Relaxed structures from a DFT study of gaseous ZnCl2(CO); name: carbonyldichlorozinc

They can include metastable forms and fragments. An ion may have rearranged or come apart. Learned potentials proposed many of the starting structures.

The neutral form of ZnCl2(CO) (1 C, 2 Cl, 1 O and 1 Zn atoms, singlet), relaxed in ωB97X-D3(BJ):
5
pbc="F F F"
Zn 0.996 0.464 -0.092
Cl 0.707 1.48 -1.918
Cl 1.831 -0.293 1.691
C -1.261 -0.589 0.108
O -2.272 -1.062 0.211

The cation of ZnCl2(CO) (1 C, 2 Cl, 1 O and 1 Zn atoms, charge +1, doublet), relaxed in ωB97X-D3(BJ):
5
pbc="F F F"
Zn 0.291 0.221 -0.001
Cl 1.216 1.82 -1.162
Cl 2.071 0.674 1.179
C -1.347 -1.022 -0.006
O -2.231 -1.693 -0.009

The anion of ZnCl2(CO) (1 C, 2 Cl, 1 O and 1 Zn atoms, charge -1, doublet), relaxed in ωB97X-D3(BJ):
5
pbc="F F F"
Zn 0.52 0.191 -0.055
Cl 1.112 1.325 -1.877
Cl 2.104 -0.449 1.372
C -1.325 -0.625 0.062
O -2.41 -0.442 0.498

The neutral form of ZnCl(CO) (1 C, 1 Cl, 1 O and 1 Zn atoms, doublet), relaxed in ωB97X-D3(BJ):
4
pbc="F F F"
Zn -1.882 0.051 -0.412
Cl -1.007 1.834 0.461
C 0.899 -0.966 -0.155
O 1.991 -0.918 0.105

The cation of ZnCl(CO) (1 C, 1 Cl, 1 O and 1 Zn atoms, charge +1, singlet), relaxed in ωB97X-D3(BJ):
4
pbc="F F F"
Zn -0.409 0.654 0.156
Cl -1.463 2.35 0.557
C 0.648 -1.041 -0.247
O 1.224 -1.963 -0.466

The anion of ZnCl(CO) (1 C, 1 Cl, 1 O and 1 Zn atoms, charge -1, singlet), relaxed in ωB97X-D3(BJ):
4
pbc="F F F"
Zn -2.323 0.041 -0.235
Cl -0.615 1.808 0.242
C 1.315 -0.816 -0.535
O 1.623 -1.033 0.528
